Relaxed crystal structures

Zr3CdC (Cmcm), relaxed in r2SCAN+rVV10:
{"group": "Cmcm", "cell": {"a": 3.384, "b": 12.029, "c": 9.241}, "sites": [["Zr", "4c", 0, 0.0377, 0.25], ["Zr", "8f", 0, 0.3764, 0.0414], ["Cd", "4c", 0, 0.746, 0.25], ["C", "4a", 0, 0, 0]]}

Zr2PbC (P63/mmc), relaxed in r2SCAN+rVV10:
{"group": "P6_3/mmc", "cell": {"a": 3.396, "c": 14.805}, "sites": [["Zr", "4f", "1/3", "2/3", 0.0826], ["Pb", "2d", "1/3", "2/3", 0.75], ["C", "2a", 0, 0, 0]]}

Zr2CTe2 (P-3m1), relaxed in r2SCAN+rVV10:
{"group": "P-3m1", "cell": {"a": 3.524, "c": 10.235}, "sites": [["Zr", "2d", "1/3", "2/3", 0.1216], ["Te", "2d", "2/3", "1/3", 0.3272], ["C", "1a", 0, 0, 0]]}

Zr2CBi2 (P-3m1), relaxed in r2SCAN+rVV10:
{"group": "P-3m1", "cell": {"a": 3.401, "c": 11.271}, "sites": [["Zr", "2d", "1/3", "2/3", 0.1096], ["Bi", "2d", "2/3", "1/3", 0.3333], ["C", "1a", 0, 0, 0]]}

Zr2CSb2 (P-3m1), relaxed in r2SCAN+rVV10:
{"group": "P-3m1", "cell": {"a": 3.354, "c": 11}, "sites": [["Zr", "2d", "1/3", "2/3", 0.1148], ["Sb", "2d", "2/3", "1/3", 0.334], ["C", "1a", 0, 0, 0]]}

Zr3C2Bi2 (R-3m), relaxed in r2SCAN+rVV10:
{"group": "R-3m", "cell": {"a": 3.384, "c": 41.873}, "sites": [["Zr", "3a", 0, 0, 0], ["Zr", "6c", 0, 0, 0.272], ["C", "6c", 0, 0, 0.3667], ["Bi", "6c", 0, 0, 0.1216]]}

Zr2Pb2C (P-3m1), relaxed in r2SCAN+rVV10:
{"group": "P-3m1", "cell": {"a": 3.358, "c": 11.321}, "sites": [["Zr", "2d", "1/3", "2/3", 0.1099], ["Pb", "2d", "2/3", "1/3", 0.3478], ["C", "1a", 0, 0, 0]]}

Zr3Al2C4 (R-3m), relaxed in r2SCAN+rVV10:
{"group": "R-3m", "cell": {"a": 3.382, "c": 33.743}, "sites": [["Zr", "3a", 0, 0, 0], ["Zr", "6c", 0, 0, 0.4085], ["C", "6c", 0, 0, 0.2922], ["C", "6c", 0, 0, 0.1282], ["Al", "6c", 0, 0, 0.1922]]}

Zr3Al2C4 (R-3m), relaxed in PBE:
{"group": "R-3m", "cell": {"a": 3.395, "c": 33.807}, "sites": [["Zr", "3a", 0, 0, 0], ["Zr", "6c", 0, 0, 0.4084], ["C", "6c", 0, 0, 0.2924], ["C", "6c", 0, 0, 0.1279], ["Al", "6c", 0, 0, 0.1925]]}

Zr3Al2C4 (R-3m), relaxed in r2SCAN+rVV10:
{"group": "R-3m", "cell": {"a": 3.353, "c": 34.289}, "sites": [["Zr", "3a", 0, 0, 0], ["Zr", "6c", 0, 0, 0.4094], ["C", "6c", 0, 0, 0.2934], ["C", "6c", 0, 0, 0.2045], ["Al", "6c", 0, 0, 0.1413]]}

Zr3BeC3 (R3m), relaxed in PBE:
{"group": "R3m", "cell": {"a": 3.291, "c": 26.817}, "sites": [["Zr", "3a", 0, 0, 0], ["Zr", "3a", 0, 0, 0.4323], ["Zr", "3a", 0, 0, 0.5674], ["C", "3a", 0, 0, 0.282], ["C", "3a", 0, 0, 0.7185], ["C", "3a", 0, 0, 0.1635], ["Be", "3a", 0, 0, 0.8338]]}

Zr2CBi2 (R-3m), relaxed in r2SCAN+rVV10:
{"group": "R-3m", "cell": {"a": 3.371, "c": 34.494}, "sites": [["Zr", "6c", 0, 0, 0.3695], ["Bi", "6c", 0, 0, 0.1114], ["C", "3a", 0, 0, 0]]}

Zr3Be2C4 (R-3m), relaxed in r2SCAN+rVV10:
{"group": "R-3m", "cell": {"a": 3.27, "c": 32.16}, "sites": [["Zr", "3a", 0, 0, 0], ["Zr", "6c", 0, 0, 0.4186], ["C", "6c", 0, 0, 0.2905], ["C", "6c", 0, 0, 0.1289], ["Be", "6c", 0, 0, 0.1864]]}

Zr2AlC (P63/mmc), relaxed in r2SCAN+rVV10:
{"group": "P6_3/mmc", "cell": {"a": 3.312, "c": 14.557}, "sites": [["Zr", "4f", "1/3", "2/3", 0.0869], ["Al", "2d", "1/3", "2/3", 0.75], ["C", "2a", 0, 0, 0]]}
